Relaxed surfaces of La2NiC (Cmcm)

Miller indices refer to the conventional cell with roughly a = 3.8 Å, b = 21.8 Å, c = 3.9 Å. A slab's termination, or an adsorbate's site, needn't be the most stable one. Unless it was free, the lattice is the bulk crystal's, which may come from another functional.

A (021) slab (6 C, 12 La and 6 Ni atoms), relaxed in LDA with the first 8 atoms held:
24
Lattice="3.7789 0 0 -1.8895 11.8646 0 0 0 25.6764" pbc="T T F"
C 0 4.813 11.4
La 1.889 10.549 11.466
La 0 2.517 12.17
C 1.889 8.253 12.236
Ni 1.889 0.228 12.939
La 1.889 5.649 13.111
La 0 8.619 14.105
Ni 1.889 2.175 14.277
La 1.894 9.145 7.825
La 1.899 4.848 8.514
La 0.005 1.168 8.738
C 1.894 7.103 8.852
Ni 0.003 10.735 9.227
C 0.01 4.453 10.15
La 0.004 7.421 10.467
Ni 1.891 0.851 10.62
La 1.889 11.775 14.996
C -0.003 6.244 15.081
La 0 3.647 15.789
C 1.889 9.405 16.223
Ni 1.889 1.129 16.471
La 1.888 6.76 16.618
Ni 1.889 3.269 17.459
La 0 10.224 17.522

A (041) slab (8 C, 16 La and 8 Ni atoms), relaxed in LDA with the first 12 atoms held:
32
Lattice="3.7789 0 0 -1.8895 13.5478 0 0 0 28.1001" pbc="T T F"
Ni 0 8.222 12.221
C 1.889 4.334 12.558
C 0 0.795 12.66
Ni 0 10.454 12.997
La 1.889 12.332 14.01
La 1.889 2.053 14.09
La 0 5.18 14.264
La 1.889 8.449 14.343
Ni 0 10.327 15.356
C 1.889 6.439 15.693
C 0 2.9 15.795
Ni 0 12.559 16.132
La 0 0.95 8.145
La 0 11.06 8.137
La 1.889 4.256 8.156
Ni 0 5.979 9.175
C 1.89 12.155 9.193
C 1.889 2.091 9.288
Ni 0 8.35 9.81
La 1.89 10.09 10.917
La 1.89 6.364 11.147
La 0 13.472 11.075
La 0 3.117 11.164
C 1.898 7.069 16.826
La 0.002 0.996 17.243
La 1.893 4.173 17.281
La 1.89 10.849 17.515
Ni 0.001 12.835 18.427
La 0.009 7.197 18.482
C 0.003 4.952 18.741
Ni 1.892 1.541 19.278
La 0.002 3.247 20.267
